Relaxed structures from a DFT study of Bi on W's site at the 1/2⟨111⟩ edge dislocation in W (Im-3m)

They can include metastable forms and reference structures, such as a clean host or a free molecule. Learned potentials proposed many of the starting structures, and made any amorphous part.

The defect in the dipole's cell (BiW608), relaxed in PBEsol with the first 430 atoms held:
609
Lattice="39.8148 0 0 0.4843 31.2347 -2.5757 0 0 7.7272" pbc="T T T"
W 19.298 15.622 -1.289
W 0.711 15.689 -1.291
W 3.355 15.82 -1.294
W 16.659 15.759 -1.286
W 6.01 15.929 -1.294
W 14.012 15.882 -1.284
W 8.679 15.984 -1.291
W 11.351 15.967 -1.287
W 0.592 20.234 -1.29
W 3.272 20.339 -1.292
W 16.762 20.297 -1.286
W 5.967 20.417 -1.292
W 11.377 20.444 -1.288
W 14.076 20.389 -1.286
W 8.672 20.455 -1.29
W 0.388 24.712 -1.285
W 3.152 24.807 -1.289
W 16.925 24.777 -1.291
W 5.909 24.88 -1.291
W 8.663 24.918 -1.29
W 11.415 24.911 -1.289
W 14.168 24.861 -1.289
W 37.164 28.962 -1.287
W 40.011 29.091 -1.287
W 3.028 29.21 -1.289
W 17.08 29.177 -1.29
W 5.849 29.31 -1.29
W 14.257 29.289 -1.29
W 8.653 29.368 -1.291
W 11.45 29.361 -1.29
W 5.374 9.097 -0.057
W 7.901 9.272 -0.063
W 0.574 0.068 -0.001
W 17.627 0.074 -0.002
W 3.426 0.197 -0.001
W 14.772 0.211 -0.003
W 6.273 0.311 -0.003
W 11.928 0.324 0
W 9.102 0.365 -0.002
W 26.237 4.12 -0.001
W 29.012 4.095 0
W 31.789 4.123 0.001
W 23.455 4.192 0
W 34.573 4.195 0
W 20.657 4.295 0.002
W 37.372 4.295 -0.003
W 0.37 4.408 -0.006
W 17.84 4.415 0.005
W 3.21 4.536 -0.01
W 14.991 4.553 0.006
W 6.105 4.687 -0.01
W 12.079 4.715 -0.001
W 9.093 4.819 0
W 23.569 8.638 -0.002
W 26.292 8.576 -0.002
W 29.019 8.553 -0.001
W 31.748 8.574 0.001
W 34.474 8.634 0.002
W 20.855 8.729 0.001
W 37.193 8.722 -0.002
W 18.154 8.838 0.008
W 39.901 8.827 -0.008
W 2.76 8.949 -0.023
W 15.489 8.968 0.026
W 10.375 9.293 0.041
W 34.39 13.124 0.003
W 37.052 13.234 0.002
W 21.007 13.252 -0.003
W 18.364 13.384 -0.001
W 39.701 13.363 0
W 2.523 13.502 -0.004
W 15.731 13.528 0.002
W 5.157 13.643 -0.005
W 7.801 13.742 -0.004
W 13.098 13.666 0.002
W 10.452 13.753 0
W 39.592 17.923 -0.003
W 2.43 18.047 -0.005
W 5.097 18.148 -0.005
W 15.82 18.071 0.002
W 7.779 18.21 -0.003
W 10.468 18.217 0
W 13.151 18.166 0.002
W 39.41 22.452 0.003
W 2.308 22.552 -0.002
W 5.031 22.632 -0.004
W 15.933 22.578 -0.001
W 7.758 22.681 -0.003
W 10.486 22.687 -0.001
W 13.212 22.651 0
W 39.164 26.873 0.003
W 2.158 26.983 0
W 16.072 27.02 -0.002
W 4.952 27.076 -0.002
W 7.733 27.134 -0.003
W 10.508 27.145 -0.002
W 13.285 27.104 -0.001
W 21.919 31.124 0
W 36.119 31.087 -0.002
W 38.972 31.217 -0.001
W 12.895 9.13 0.063
W 7.845 6.914 1.249
W 25.276 1.925 1.288
W 28.078 1.872 1.288
W 30.875 1.887 1.288
W 22.458 2.027 1.288
W 33.685 1.962 1.288
W 36.509 2.071 1.286
W 19.623 2.152 1.289
W 39.346 2.193 1.285
W 2.385 2.325 1.284
W 16.77 2.29 1.288
W 13.895 2.44 1.286
W 5.261 2.468 1.286
W 8.141 2.579 1.282
W 11.014 2.568 1.288
W 28.098 6.325 1.287
W 30.85 6.332 1.288
W 22.591 6.436 1.289
W 25.346 6.362 1.287
W 33.605 6.383 1.288
W 19.829 6.534 1.292
W 36.365 6.465 1.286
W 17.058 6.646 1.3
W 39.13 6.564 1.281
W 2.091 6.674 1.271
W 4.908 6.789 1.259
W 14.248 6.765 1.31
W 11.331 6.902 1.325
W 25.418 10.831 1.284
W 28.12 10.79 1.286
W 30.826 10.796 1.288
W 33.528 10.847 1.29
W 22.728 10.913 1.284
W 36.219 10.936 1.29
W 20.054 11.022 1.287
W 38.894 11.047 1.287
W 17.401 11.149 1.293
W 1.731 11.175 1.279
W 4.355 11.326 1.27
W 14.775 11.3 1.302
W 6.958 11.479 1.267
W 9.565 11.543 1.288
W 12.173 11.461 1.306
W 38.766 15.598 1.287
W 1.592 15.734 1.284
W 17.539 15.714 1.289
W 14.896 15.844 1.292
W 4.239 15.86 1.281
W 12.24 15.945 1.29
W 6.899 15.955 1.283
W 9.57 15.986 1.287
W 1.483 20.271 1.284
W 4.169 20.369 1.283
W 6.868 20.435 1.285
W 12.278 20.431 1.289
W 14.973 20.361 1.29
W 9.574 20.457 1.287
W 1.309 24.746 1.289
W 4.072 24.835 1.286
W 15.086 24.836 1.286
W 6.828 24.898 1.285
W 9.58 24.921 1.286
W 12.332 24.899 1.287
W 38.115 29.006 1.289
W 1.141 29.131 1.288
W 18.025 29.135 1.285
W 3.97 29.246 1.286
W 6.786 29.336 1.285
W 12.383 29.343 1.285
W 15.196 29.255 1.286
W 9.586 29.374 1.285
W 3.644 8.994 2.544
W 6.228 9.16 2.504
W 8.746 9.3 2.54
W 18.579 0.028 2.575
W 1.525 0.112 2.575
W 4.377 0.238 2.574
W 15.724 0.166 2.573
W 7.218 0.338 2.571
W 12.874 0.291 2.574
W 10.042 0.362 2.574
W 27.163 4.106 2.575
W 29.937 4.099 2.576
W 32.716 4.143 2.576
W 24.384 4.164 2.575
W 35.505 4.226 2.575
W 21.591 4.258 2.577
W 38.308 4.331 2.572
W 1.313 4.449 2.568
W 18.781 4.373 2.579
W 15.946 4.505 2.583
W 4.167 4.583 2.566
W 7.089 4.737 2.574
W 13.058 4.661 2.581
W 10.076 4.81 2.566
W 24.476 8.614 2.573
W 27.2 8.563 2.574
W 29.928 8.555 2.576
W 32.656 8.59 2.577
W 21.758 8.696 2.575
W 35.381 8.661 2.577
W 19.052 8.8 2.581
W 38.098 8.755 2.572
W 0.982 8.865 2.564
W 16.375 8.921 2.593
W 13.754 9.07 2.625
W 11.222 9.255 2.642
W 35.28 13.158 2.579
W 19.244 13.339 2.574
W 37.936 13.276 2.577
W 0.766 13.408 2.574
W 16.608 13.479 2.577
W 3.401 13.55 2.571
W 13.976 13.623 2.578
W 6.037 13.683 2.571
W 11.336 13.732 2.577
W 8.685 13.758 2.573
W 0.66 17.966 2.572
W 16.705 18.033 2.577
W 3.317 18.084 2.57
W 14.043 18.138 2.578
W 5.99 18.174 2.571
W 8.675 18.219 2.573
W 11.364 18.205 2.576
W 0.498 22.487 2.577
W 16.838 22.548 2.574
W 3.215 22.581 2.572
W 14.12 22.63 2.576
W 5.939 22.653 2.572
W 8.667 22.688 2.573
W 11.395 22.68 2.575
W 40.102 26.911 2.577
W 3.09 27.016 2.574
W 17.005 26.986 2.572
W 5.88 27.1 2.573
W 8.658 27.144 2.573
W 11.433 27.137 2.574
W 14.212 27.08 2.574
W 37.07 31.13 2.574
W 20.015 31.216 2.575
W 3.022 6.712 3.841
W 5.87 6.835 3.829
W 5.223 11.382 3.842
W 7.826 11.514 3.846
W 26.212 1.9 3.864
W 29.01 1.869 3.864
W 31.81 1.906 3.864
W 23.399 1.989 3.863
W 34.625 1.996 3.863
W 20.57 2.109 3.864
W 37.454 2.111 3.861
W 0.48 2.236 3.86
W 17.724 2.243 3.864
W 3.342 2.372 3.86
W 14.856 2.39 3.862
W 6.223 2.512 3.862
W 11.973 2.532 3.86
W 9.099 2.584 3.859
W 26.263 6.345 3.862
W 29.015 6.322 3.863
W 31.768 6.345 3.864
W 23.51 6.408 3.863
W 34.524 6.407 3.863
W 20.75 6.499 3.866
W 37.286 6.497 3.86
W 0.238 6.599 3.854
W 17.984 6.607 3.872
W 15.193 6.724 3.884
W 8.96 6.919 3.85
W 12.319 6.864 3.899
W 26.318 10.813 3.861
W 29.022 10.786 3.862
W 31.728 10.808 3.864
W 23.624 10.882 3.859
W 34.427 10.874 3.866
W 20.943 10.983 3.861
W 37.113 10.971 3.865
W 18.283 11.105 3.866
W 39.78 11.088 3.86
W 2.609 11.222 3.852
W 15.648 11.246 3.874
W 13.041 11.413 3.883
W 10.437 11.53 3.874
W 37.005 15.508 3.865
W 39.646 15.643 3.862
W 18.419 15.668 3.863
W 2.473 15.778 3.858
W 15.778 15.802 3.867
W 5.124 15.897 3.857
W 13.127 15.916 3.867
W 7.788 15.974 3.86
W 10.46 15.981 3.864
W 39.518 20.195 3.863
W 2.377 20.306 3.859
W 15.868 20.331 3.865
W 5.068 20.395 3.859
W 7.77 20.447 3.861
W 13.178 20.412 3.865
W 10.476 20.453 3.863
W 39.28 24.678 3.868
W 2.231 24.778 3.863
W 16.005 24.808 3.861
W 4.99 24.859 3.861
W 7.746 24.911 3.861
W 10.498 24.919 3.862
W 13.25 24.882 3.862
W 39.063 29.049 3.864
W 18.971 29.092 3.86
W 2.086 29.171 3.863
W 16.137 29.217 3.861
W 4.91 29.28 3.861
W 13.319 29.319 3.861
W 7.72 29.356 3.861
W 10.518 29.371 3.861
W 16.676 0.12 5.149
W 5.325 0.277 5.149
W 13.822 0.253 5.149
W 8.161 0.356 5.148
W 36.438 4.259 5.149
W 39.246 4.369 5.146
W 2.259 4.491 5.142
W 5.133 4.634 5.141
W 11.078 4.768 5.137
W 25.384 8.593 5.149
W 39.001 8.79 5.146
W 1.873 8.905 5.135
W 4.513 9.043 5.108
W 7.064 9.223 5.073
W 20.125 13.295 5.148
W 1.645 13.455 5.149
W 4.278 13.598 5.146
W 6.918 13.717 5.147
W 38.711 17.879 5.149
W 1.544 18.008 5.147
W 4.206 18.118 5.146
W 6.884 18.195 5.147
W 4.122 22.608 5.147
W 6.848 22.669 5.148
W 17.939 26.949 5.147
W 6.806 27.119 5.148
W 9.583 27.148 5.149
W 15.141 27.052 5.149
W 39.438 0.025 5.15
W 2.475 0.155 5.151
W 10.984 0.347 5.151
W 25.311 4.14 5.151
W 28.088 4.098 5.151
W 30.863 4.108 5.152
W 22.524 4.224 5.152
W 33.644 4.167 5.151
W 19.72 4.334 5.154
W 16.896 4.459 5.158
W 14.028 4.606 5.156
W 8.095 4.783 5.159
W 28.11 8.556 5.15
W 30.838 8.562 5.152
W 33.565 8.611 5.153
W 22.663 8.666 5.15
W 36.287 8.69 5.151
W 19.952 8.763 5.154
W 17.263 8.878 5.163
W 14.616 9.017 5.187
W 12.057 9.2 5.225
W 9.556 9.3 5.156
W 36.167 13.195 5.154
W 38.819 13.319 5.152
W 17.486 13.431 5.151
W 14.854 13.577 5.154
W 12.218 13.703 5.154
W 9.568 13.762 5.15
W 17.589 17.992 5.153
W 14.932 18.106 5.154
W 9.572 18.221 5.15
W 12.259 18.189 5.153
W 1.403 22.52 5.151
W 15.027 22.606 5.151
W 9.577 22.69 5.15
W 12.304 22.668 5.151
W 38.225 26.834 5.155
W 1.223 26.947 5.152
W 4.022 27.047 5.15
W 12.358 27.123 5.15
W 35.168 31.045 5.15
W 20.968 31.17 5.151
W 38.021 31.173 5.15
W 27.145 1.883 6.44
W 29.943 1.875 6.44
W 32.746 1.932 6.439
W 24.338 1.955 6.439
W 35.567 2.032 6.438
W 21.515 2.067 6.44
W 18.675 2.197 6.44
W 38.399 2.151 6.436
W 1.431 2.28 6.436
W 15.814 2.339 6.439
W 4.301 2.42 6.437
W 12.933 2.49 6.436
W 7.182 2.55 6.436
W 10.057 2.582 6.439
W 27.181 6.332 6.438
W 29.933 6.325 6.439
W 24.428 6.383 6.439
W 32.686 6.362 6.44
W 35.444 6.435 6.438
W 21.671 6.467 6.441
W 38.208 6.53 6.435
W 1.163 6.636 6.426
W 18.907 6.569 6.446
W 3.961 6.749 6.413
W 6.849 6.882 6.393
W 27.219 10.799 6.437
W 29.924 10.788 6.439
W 32.629 10.825 6.441
W 21.835 10.947 6.436
W 24.52 10.855 6.435
W 35.324 10.903 6.442
W 38.005 11.008 6.439
W 0.849 11.131 6.433
W 19.167 11.063 6.44
W 16.523 11.196 6.447
W 3.483 11.273 6.424
W 6.089 11.435 6.417
W 8.694 11.537 6.429
W 37.886 15.553 6.44
W 16.128 6.685 6.456
W 13.293 6.811 6.466
W 10.273 6.922 6.451
W 13.906 11.357 6.457
W 11.304 11.501 6.455
W 27.273 19.708 -1.302
W 29.892 19.698 -1.263
W 32.511 19.805 -1.256
W 24.663 19.859 -1.318
W 22.055 20.035 -1.304
W 35.114 19.971 -1.272
W 37.749 20.109 -1.282
W 19.418 20.178 -1.293
W 25.319 24.415 -1.327
W 34.647 24.495 -1.259
W 22.465 24.558 -1.313
W 37.436 24.606 -1.275
W 19.685 24.677 -1.299
W 28.549 28.669 -1.285
W 31.427 28.707 -1.286
W 25.667 28.754 -1.285
W 34.305 28.83 -1.284
W 22.784 28.901 -1.291
W 19.922 29.046 -1.291
W 28.6 24.422 -1.173
W 31.769 24.368 -1.24
W 26.496 22.017 -0.085
W 23.946 22.214 -0.054
W 29.024 13.02 -0.002
W 31.713 13.047 0.002
W 23.663 13.132 -0.006
W 26.338 13.052 -0.004
W 26.373 17.529 -0.011
W 29.028 17.473 0.003
W 31.673 17.53 0.007
W 34.317 17.645 0.007
W 23.734 17.654 -0.01
W 21.103 17.805 -0.005
W 36.951 17.787 0.002
W 18.468 17.945 0
W 29.014 21.952 0.046
W 34.079 22.202 0.045
W 36.723 22.336 0.019
W 21.316 22.363 -0.025
W 18.636 22.481 -0.004
W 27.539 26.483 0.018
W 30.547 26.487 0.01
W 24.575 26.633 -0.014
W 33.481 26.62 0.012
W 21.705 26.783 -0.011
W 36.344 26.753 0.01
W 18.876 26.912 -0.006
W 27.611 30.899 0.001
W 30.438 30.892 0.003
W 24.772 30.99 -0.001
W 33.275 30.972 0.001
W 31.519 22.023 0.101
W 26.284 24.385 1.234
W 25.466 15.316 1.281
W 28.135 15.26 1.285
W 30.81 15.265 1.29
W 33.473 15.347 1.294
W 22.815 15.435 1.281
W 36.123 15.464 1.291
W 20.175 15.571 1.285
W 28.151 19.695 1.277
W 30.767 19.731 1.315
W 25.532 19.811 1.253
W 33.37 19.864 1.313
W 22.93 19.984 1.266
W 35.986 20.021 1.3
W 20.302 20.134 1.278
W 38.631 20.153 1.29
W 17.648 20.259 1.287
W 32.745 24.419 1.321
W 23.409 24.517 1.258
W 35.581 24.532 1.312
W 20.61 24.639 1.272
W 38.359 24.642 1.296
W 17.845 24.746 1.282
W 26.625 28.718 1.293
W 29.505 28.668 1.293
W 32.387 28.745 1.29
W 23.744 28.85 1.286
W 35.261 28.875 1.291
W 20.874 29 1.285
W 29.753 24.34 1.351
W 27.322 21.979 2.447
W 24.804 22.152 2.489
W 22.2 22.316 2.542
W 27.234 13.035 2.573
W 29.922 13.024 2.576
W 24.553 13.101 2.57
W 32.608 13.067 2.579
W 21.89 13.208 2.571
W 27.253 17.497 2.565
W 29.909 17.483 2.58
W 24.617 17.611 2.565
W 32.557 17.563 2.582
W 35.195 17.692 2.581
W 21.98 17.753 2.567
W 37.83 17.833 2.576
W 19.348 17.901 2.574
W 29.837 21.934 2.624
W 32.361 22.095 2.647
W 34.952 22.25 2.611
W 19.534 22.444 2.563
W 37.617 22.375 2.584
W 28.545 26.441 2.59
W 31.546 26.536 2.587
W 25.548 26.579 2.565
W 22.655 26.736 2.564
W 34.442 26.668 2.587
W 37.287 26.795 2.583
W 19.815 26.872 2.568
W 28.556 30.885 2.578
W 31.383 30.912 2.579
W 25.721 30.951 2.575
W 34.223 31.009 2.576
W 22.873 31.076 2.576
W 26.41 19.765 3.829
W 23.79 19.916 3.831
W 27.263 24.392 3.794
W 24.348 24.469 3.829
W 21.536 24.598 3.843
W 26.355 15.29 3.857
W 29.026 15.254 3.863
W 31.697 15.29 3.866
W 23.697 15.392 3.856
W 34.357 15.383 3.869
W 21.055 15.525 3.858
W 29.03 19.67 3.863
W 31.641 19.763 3.891
W 34.242 19.918 3.883
W 21.179 20.088 3.851
W 36.868 20.065 3.871
W 18.533 20.219 3.86
W 30.832 24.344 3.904
W 33.705 24.459 3.896
W 36.513 24.569 3.879
W 18.765 24.713 3.855
W 27.586 28.683 3.865
W 30.469 28.679 3.868
W 24.704 28.798 3.865
W 33.349 28.787 3.868
W 36.216 28.92 3.866
W 21.829 28.95 3.861
W 28.129 13.024 5.149
W 25.445 13.074 5.147
W 22.776 13.17 5.146
W 28.14 17.476 5.149
W 25.488 17.558 5.139
W 22.856 17.703 5.141
W 20.226 17.854 5.148
W 25.554 22.059 5.053
Bi 28.179 22.117 5.096
W 23.048 22.261 5.107
W 20.414 22.404 5.137
W 17.737 22.516 5.147
W 29.548 26.456 5.145
W 23.615 26.683 5.142
W 20.757 26.828 5.142
W 30.818 13.032 5.152
W 33.499 13.095 5.155
W 30.798 17.494 5.158
W 33.439 17.601 5.159
W 36.073 17.74 5.155
W 30.774 21.952 5.237
W 33.251 22.145 5.212
W 35.851 22.293 5.173
W 38.513 22.413 5.159
W 26.537 26.524 5.16
W 32.514 26.574 5.172
W 35.395 26.71 5.163
W 26.668 30.92 5.15
W 29.495 30.884 5.154
W 32.327 30.938 5.153
W 23.824 31.031 5.152
W 27.244 15.271 6.435
W 29.918 15.255 6.441
W 32.586 15.315 6.444
W 24.582 15.354 6.433
W 35.241 15.423 6.444
W 21.934 15.479 6.433
